Relaxed structures from a DFT study of C (Fd-3m); in shear on (111) along [1-10]

They can include metastable forms, forms that only their symmetry keeps from distorting, and reference structures, such as a clean host or a free molecule. Many lattices were held, and may come from another functional.

The crystal (C), relaxed in r2SCAN with its shear strain held at 1.4% and its other strains free:
{"group": "P-1", "cell": {"a": 2.503, "b": 2.515, "c": 2.516, "alpha": 119.95, "beta": 119.44, "gamma": 90.35}, "sites": [["C", "2i", 0.125, 0.375, 0.2499]]}

The crystal (C), relaxed in r2SCAN with its shear strain held at 3.5% and its other strains free:
{"group": "P-1", "cell": {"a": 2.483, "b": 2.513, "c": 2.515, "alpha": 119.87, "beta": 118.57, "gamma": 90.94}, "sites": [["C", "2i", 0.1251, 0.375, 0.2498]]}

The crystal (C), relaxed in r2SCAN with its shear strain held at 7% and its other strains free:
{"group": "P-1", "cell": {"a": 2.455, "b": 2.511, "c": 2.513, "alpha": 119.71, "beta": 117.06, "gamma": 91.98}, "sites": [["C", "2i", 0.1253, 0.3749, 0.2495]]}

The crystal (C), relaxed in r2SCAN with its shear strain held at 10.5% and its other strains free:
{"group": "P-1", "cell": {"a": 2.431, "b": 2.508, "c": 2.509, "alpha": 119.55, "beta": 115.44, "gamma": 93.15}, "sites": [["C", "2i", 0.1257, 0.3749, 0.2496]]}

The crystal (C), relaxed in r2SCAN with its shear strain held at 14% and its other strains free:
{"group": "P-1", "cell": {"a": 2.412, "b": 2.503, "c": 2.505, "alpha": 119.36, "beta": 94.43, "gamma": 113.76}, "sites": [["C", "2i", 0.3738, 0.2504, 0.1252]]}

The crystal (C), relaxed in r2SCAN with its shear strain held at 17.5% and its other strains free:
{"group": "P-1", "cell": {"a": 2.398, "b": 2.497, "c": 2.504, "alpha": 119.19, "beta": 95.82, "gamma": 111.99}, "sites": [["C", "2i", 0.3732, 0.2505, 0.1253]]}

The crystal (C), relaxed in r2SCAN with its shear strain held at 21% and its other strains free:
{"group": "P-1", "cell": {"a": 2.389, "b": 2.491, "c": 2.501, "alpha": 118.99, "beta": 97.25, "gamma": 110.21}, "sites": [["C", "2i", 0.3728, 0.2509, 0.1255]]}

The crystal (C), relaxed in r2SCAN with its shear strain held at 24.5% and its other strains free:
{"group": "P-1", "cell": {"a": 2.386, "b": 2.485, "c": 2.5, "alpha": 118.83, "beta": 98.77, "gamma": 108.37}, "sites": [["C", "2i", 0.3727, 0.2516, 0.1257]]}

The crystal (C), relaxed in r2SCAN with its shear strain held at 28% and its other strains free:
{"group": "P-1", "cell": {"a": 2.386, "b": 2.478, "c": 2.498, "alpha": 118.69, "beta": 100.36, "gamma": 106.48}, "sites": [["C", "2i", 0.3732, 0.2532, 0.1259]]}

The crystal (C), relaxed in r2SCAN with its shear strain held at 29.75% and its other strains free:
{"group": "P-1", "cell": {"a": 2.393, "b": 2.47, "c": 2.493, "alpha": 118.58, "beta": 101.07, "gamma": 105.46}, "sites": [["C", "2i", 0.3773, 0.2578, 0.1265]]}

The crystal (C), relaxed in r2SCAN with its shear strain held at 30.63% and its other strains free:
{"group": "P-1", "cell": {"a": 2.4, "b": 2.465, "c": 2.488, "alpha": 118.5, "beta": 101.4, "gamma": 104.93}, "sites": [["C", "2i", 0.3803, 0.2611, 0.1269]]}

The crystal (C), relaxed in r2SCAN with its shear strain held at 29% and its other strains free:
{"group": "P-1", "cell": {"a": 2.391, "b": 2.473, "c": 2.494, "alpha": 118.62, "beta": 100.77, "gamma": 105.89}, "sites": [["C", "2i", 0.3758, 0.256, 0.1263]]}

The crystal (C), relaxed in PBEsol with its shear strain held at 1.4% and its other strains free:
{"group": "P-1", "cell": {"a": 2.5, "b": 2.512, "c": 2.513, "alpha": 119.94, "beta": 119.44, "gamma": 90.37}, "sites": [["C", "2i", 0.125, 0.375, 0.2498]]}

The crystal (C), relaxed in PBEsol with its shear strain held at 3.5% and its other strains free:
{"group": "P-1", "cell": {"a": 2.481, "b": 2.51, "c": 2.512, "alpha": 119.84, "beta": 118.58, "gamma": 90.94}, "sites": [["C", "2i", 0.1251, 0.375, 0.2497]]}

The crystal (C), relaxed in PBEsol with its shear strain held at 7% and its other strains free:
{"group": "P-1", "cell": {"a": 2.452, "b": 2.506, "c": 2.51, "alpha": 119.66, "beta": 117.07, "gamma": 92.0}, "sites": [["C", "2i", 0.1254, 0.375, 0.2494]]}

The crystal (C), relaxed in PBEsol with its shear strain held at 10.5% and its other strains free:
{"group": "P-1", "cell": {"a": 2.428, "b": 2.503, "c": 2.505, "alpha": 119.46, "beta": 115.48, "gamma": 93.19}, "sites": [["C", "2i", 0.1258, 0.375, 0.2492]]}

The crystal (C), relaxed in PBEsol with its shear strain held at 14% and its other strains free:
{"group": "P-1", "cell": {"a": 2.408, "b": 2.499, "c": 2.5, "alpha": 119.23, "beta": 94.5, "gamma": 113.79}, "sites": [["C", "2i", 0.3736, 0.2509, 0.1251]]}

The crystal (C), relaxed in PBEsol with its shear strain held at 17.5% and its other strains free:
{"group": "P-1", "cell": {"a": 2.394, "b": 2.492, "c": 2.497, "alpha": 119.01, "beta": 95.89, "gamma": 112.06}, "sites": [["C", "2i", 0.373, 0.2512, 0.1251]]}

The crystal (C), relaxed in PBEsol with its shear strain held at 21% and its other strains free:
{"group": "P-1", "cell": {"a": 2.384, "b": 2.485, "c": 2.494, "alpha": 118.8, "beta": 97.36, "gamma": 110.25}, "sites": [["C", "2i", 0.3725, 0.2515, 0.1252]]}

The crystal (C), relaxed in PBEsol with its shear strain held at 24.5% and its other strains free:
{"group": "P-1", "cell": {"a": 2.38, "b": 2.478, "c": 2.492, "alpha": 118.59, "beta": 98.94, "gamma": 108.41}, "sites": [["C", "2i", 0.3721, 0.2522, 0.1254]]}

The crystal (C), relaxed in PBEsol with its shear strain held at 31.5% and its other strains free:
{"group": "P-1", "cell": {"a": 2.392, "b": 2.457, "c": 2.48, "alpha": 118.33, "beta": 101.96, "gamma": 104.51}, "sites": [["C", "2i", 0.3807, 0.2635, 0.1265]]}

The crystal (C), relaxed in PBEsol with its shear strain held at 28% and its other strains free:
{"group": "P-1", "cell": {"a": 2.38, "b": 2.468, "c": 2.486, "alpha": 118.38, "beta": 100.54, "gamma": 106.52}, "sites": [["C", "2i", 0.3739, 0.2554, 0.1255]]}

The crystal (C), relaxed in RPBE with its shear strain held at 1.4% and its other strains free:
{"group": "P-1", "cell": {"a": 2.523, "b": 2.536, "c": 2.537, "alpha": 119.95, "beta": 119.44, "gamma": 90.35}, "sites": [["C", "2i", 0.125, 0.375, 0.2499]]}

The crystal (C), relaxed in RPBE with its shear strain held at 3.5% and its other strains free:
{"group": "P-1", "cell": {"a": 2.504, "b": 2.534, "c": 2.536, "alpha": 119.87, "beta": 118.57, "gamma": 90.93}, "sites": [["C", "2i", 0.1251, 0.375, 0.2499]]}

The crystal (C), relaxed in RPBE with its shear strain held at 7% and its other strains free:
{"group": "P-1", "cell": {"a": 2.475, "b": 2.531, "c": 2.534, "alpha": 119.71, "beta": 117.05, "gamma": 91.99}, "sites": [["C", "2i", 0.1254, 0.375, 0.2497]]}

The crystal (C), relaxed in RPBE with its shear strain held at 10.5% and its other strains free:
{"group": "P-1", "cell": {"a": 2.452, "b": 2.528, "c": 2.529, "alpha": 119.52, "beta": 115.44, "gamma": 93.17}, "sites": [["C", "2i", 0.1258, 0.3749, 0.2496]]}

The crystal (C), relaxed in RPBE with its shear strain held at 14% and its other strains free:
{"group": "P-1", "cell": {"a": 2.431, "b": 2.524, "c": 2.526, "alpha": 119.33, "beta": 94.44, "gamma": 113.77}, "sites": [["C", "2i", 0.3738, 0.2506, 0.1253]]}

The crystal (C), relaxed in RPBE with its shear strain held at 17.5% and its other strains free:
{"group": "P-1", "cell": {"a": 2.417, "b": 2.517, "c": 2.524, "alpha": 119.16, "beta": 95.81, "gamma": 112.01}, "sites": [["C", "2i", 0.3732, 0.2506, 0.1253]]}

The crystal (C), relaxed in RPBE with its shear strain held at 21% and its other strains free:
{"group": "P-1", "cell": {"a": 2.408, "b": 2.512, "c": 2.522, "alpha": 118.95, "beta": 97.28, "gamma": 110.22}, "sites": [["C", "2i", 0.3728, 0.2512, 0.1256]]}

The crystal (C), relaxed in RPBE with its shear strain held at 24.5% and its other strains free:
{"group": "P-1", "cell": {"a": 2.404, "b": 2.504, "c": 2.52, "alpha": 118.8, "beta": 98.8, "gamma": 108.36}, "sites": [["C", "2i", 0.3727, 0.2519, 0.1258]]}

The crystal (C), relaxed in RPBE with its shear strain held at 28% and its other strains free:
{"group": "P-1", "cell": {"a": 2.404, "b": 2.496, "c": 2.517, "alpha": 118.63, "beta": 100.39, "gamma": 106.48}, "sites": [["C", "2i", 0.3735, 0.2537, 0.1259]]}

The crystal (C), relaxed in RPBE with its shear strain held at 30.63% and its other strains free:
{"group": "P-1", "cell": {"a": 2.421, "b": 2.483, "c": 2.506, "alpha": 118.48, "beta": 101.39, "gamma": 104.9}, "sites": [["C", "2i", 0.3818, 0.2627, 0.1273]]}

The crystal (C), relaxed in RPBE with its shear strain held at 28.92% and its other strains free:
{"group": "P-1", "cell": {"a": 2.409, "b": 2.492, "c": 2.513, "alpha": 118.57, "beta": 100.75, "gamma": 105.94}, "sites": [["C", "2i", 0.3758, 0.2563, 0.1263]]}

The crystal (C), relaxed in RPBE with its shear strain held at 29.75% and its other strains free:
{"group": "P-1", "cell": {"a": 2.412, "b": 2.488, "c": 2.511, "alpha": 118.51, "beta": 101.08, "gamma": 105.46}, "sites": [["C", "2i", 0.3778, 0.2586, 0.1267]]}
